Relaxed surfaces of LaBi5O9 (Cm)

Miller indices refer to the conventional cell with roughly a = 18.8 Å, b = 4.0 Å, c = 7.0 Å, beta = 98.6°. A slab's termination, or an adsorbate's site, needn't be the most stable one. Unless it was free, the lattice is the bulk crystal's, which may come from another functional.

A (010) slab (30 Bi, 6 La and 54 O atoms), relaxed in r2SCAN+rVV10 with the first 30 atoms held:
90
Lattice="6.8456 0 0 -2.5804 18.2922 0 0 0 25.543" pbc="T T F"
O 2.365 0.773 11.781
O 0.056 2.545 11.781
Bi 2.375 2.828 11.781
O 4.601 4.747 11.781
Bi -0.308 5.887 11.781
O 2.236 6.466 11.781
O -0.181 8.032 11.781
Bi 2.185 8.687 11.781
O 4.392 9.964 11.781
O 2.155 11.817 11.781
Bi 4.379 12.054 11.781
Bi 2.131 14.985 11.781
O 4.335 15.564 11.781
O 2.06 17.158 11.781
La -2.542 18.194 11.781
O 5.682 0.818 13.762
O 3.446 2.67 13.762
Bi 5.67 2.908 13.762
Bi 3.422 5.838 13.762
O 5.625 6.417 13.762
O 3.351 8.012 13.762
La -1.252 9.048 13.762
O 1.075 9.919 13.762
O -1.235 11.691 13.762
Bi 1.085 11.974 13.762
O 3.31 13.894 13.762
Bi -1.598 15.033 13.762
O 0.946 15.612 13.762
O -1.471 17.178 13.762
Bi 0.894 17.833 13.762
O 4.829 9.838 7.686
O 2.393 0.694 7.844
Bi 4.662 11.839 7.841
O 0.115 2.246 7.932
Bi 2.192 2.786 7.867
O 4.43 15.517 7.869
O 2.185 17.113 7.861
Bi -0.339 5.726 7.983
Bi 2.301 15.02 7.985
La -2.468 18.086 7.956
Bi 2.146 9.019 8.128
O 2.631 11.548 8.233
O 4.7 4.513 8.286
O 0.509 7.714 8.459
O 0.838 4.548 9.256
O 3.265 8.09 9.633
O 0.906 15.511 9.629
Bi 0.981 17.94 9.595
Bi 5.783 2.892 9.658
O 1.076 10.034 9.713
O 3.153 13.946 9.735
O 5.675 0.66 9.753
O 3.169 2.699 9.752
La -1.212 8.976 9.764
O -1.37 11.714 9.792
Bi 1.319 12.147 9.795
Bi -1.49 15.061 9.766
O -1.427 17.172 9.83
O 5.5 6.482 9.855
Bi 3.462 5.62 9.962
Bi 2.172 14.766 15.581
Bi 2.609 3.001 15.749
O -0.136 8.026 15.713
O 4.21 15.628 15.688
O 2.366 0.888 15.83
O -0.08 2.568 15.751
O 4.443 4.8 15.808
Bi -0.2 5.915 15.777
O 4.385 9.806 15.79
O 1.878 11.845 15.791
La -2.502 18.122 15.779
O 2.196 6.365 15.914
Bi 2.272 8.794 15.948
Bi 4.493 12.039 15.885
O 1.975 17.236 15.91
O -0.452 13.694 16.287
O -0.781 16.86 17.084
O 3.921 2.402 17.31
O 3.409 13.659 17.257
Bi 0.856 18.165 17.415
Bi 3.591 5.874 17.558
La -1.178 8.94 17.587
O -1.175 11.392 17.611
Bi -1.629 14.872 17.56
Bi 5.952 2.693 17.702
O 5.721 6.37 17.674
O 3.475 7.967 17.682
O 1.103 9.84 17.699
Bi 0.902 11.932 17.676
O 6.12 0.692 17.857

A (010) slab (45 Bi, 9 La and 81 O atoms), relaxed in r2SCAN+rVV10 with the first 45 atoms held:
135
Lattice="6.8456 0 0 -2.5804 18.2922 0 0 0 31.4849" pbc="T T F"
O 5.682 0.818 13.762
O 3.446 2.67 13.762
Bi 5.67 2.908 13.762
Bi 3.422 5.838 13.762
O 5.625 6.417 13.762
O 3.351 8.012 13.762
La -1.252 9.048 13.762
O 1.075 9.919 13.762
O -1.235 11.691 13.762
Bi 1.085 11.974 13.762
O 3.31 13.894 13.762
Bi -1.598 15.033 13.762
O 0.946 15.612 13.762
O -1.471 17.178 13.762
Bi 0.894 17.833 13.762
O 2.365 0.773 15.742
O 0.056 2.545 15.742
Bi 2.375 2.828 15.742
O 4.601 4.747 15.742
Bi -0.308 5.887 15.742
O 2.236 6.466 15.742
O -0.181 8.032 15.742
Bi 2.185 8.687 15.742
O 4.392 9.964 15.742
O 2.155 11.817 15.742
Bi 4.379 12.054 15.742
Bi 2.131 14.985 15.742
O 4.335 15.564 15.742
O 2.06 17.158 15.742
La -2.542 18.194 15.742
O 5.682 0.818 17.723
O 3.446 2.67 17.723
Bi 5.67 2.908 17.723
Bi 3.422 5.838 17.723
O 5.625 6.417 17.723
O 3.351 8.012 17.723
La -1.252 9.048 17.723
O 1.075 9.919 17.723
O -1.235 11.691 17.723
Bi 1.085 11.974 17.723
O 3.31 13.894 17.723
Bi -1.598 15.033 17.723
O 0.946 15.612 17.723
O -1.471 17.178 17.723
Bi 0.894 17.833 17.723
O 4.759 9.845 7.63
Bi 4.61 11.852 7.728
O 2.468 0.602 7.752
Bi 2.308 2.659 7.81
O 4.506 15.516 7.803
Bi 2.337 15.01 7.857
O 2.268 17.104 7.869
La -2.443 18.094 7.986
O 0.241 2.306 8.066
Bi -0.276 5.708 8.053
Bi 2.137 9.071 8.109
O 2.563 11.623 8.091
O 4.752 4.526 8.3
O 0.498 7.734 8.424
O 0.733 15.483 9.318
O 0.627 4.697 9.648
O 3.055 13.958 9.627
Bi 1.016 17.858 9.579
O 3.108 2.65 9.732
Bi 5.743 2.905 9.739
O 3.235 8.202 9.654
La -1.203 9.04 9.708
O 1.065 10.108 9.662
O -1.469 11.745 9.687
Bi 1.35 12.25 9.72
Bi -1.444 15.065 9.684
O 5.667 0.626 9.758
O 5.459 6.605 9.826
Bi 3.472 5.667 9.903
O -1.454 17.164 9.861
O 4.548 4.759 11.545
Bi -0.202 5.905 11.633
O 2.225 11.852 11.673
Bi 4.447 12.036 11.71
O 2.338 0.751 11.827
O 0.027 2.49 11.803
Bi 2.256 2.792 11.764
O 2.301 6.506 11.77
O -0.043 8.087 11.753
Bi 2.17 8.684 11.784
O 4.515 9.975 11.756
O 2.016 17.087 11.758
La -2.563 18.168 11.792
O 4.291 15.524 11.851
Bi 2.175 14.976 11.951
Bi 2.175 14.976 19.534
O 4.291 15.524 19.634
O 2.338 0.751 19.658
O 0.027 2.49 19.682
Bi 2.256 2.792 19.721
O 2.301 6.506 19.715
O -0.043 8.087 19.731
Bi 2.17 8.684 19.701
O 4.515 9.975 19.729
O 2.016 17.087 19.727
La -2.563 18.168 19.693
O 2.225 11.852 19.812
Bi 4.447 12.036 19.775
O 4.548 4.759 19.939
Bi -0.202 5.905 19.852
Bi 3.472 5.667 21.582
O -1.454 17.164 21.623
O 5.667 0.626 21.727
Bi 5.743 2.905 21.745
O 5.459 6.605 21.658
O 3.108 2.65 21.753
O 0.627 4.697 21.837
O 3.235 8.202 21.831
La -1.203 9.04 21.777
O 1.065 10.108 21.823
O -1.469 11.745 21.798
Bi 1.35 12.25 21.765
Bi -1.444 15.065 21.801
O 3.055 13.958 21.858
Bi 1.016 17.858 21.906
O 0.733 15.483 22.167
O 0.498 7.734 23.061
O 4.752 4.526 23.185
O 0.241 2.306 23.419
Bi -0.276 5.708 23.432
Bi 2.137 9.071 23.376
O 2.563 11.623 23.394
La -2.443 18.094 23.499
Bi 2.337 15.01 23.628
O 2.268 17.104 23.616
O 2.468 0.602 23.733
Bi 2.308 2.659 23.675
O 4.506 15.516 23.682
Bi 4.61 11.852 23.757
O 4.759 9.845 23.855
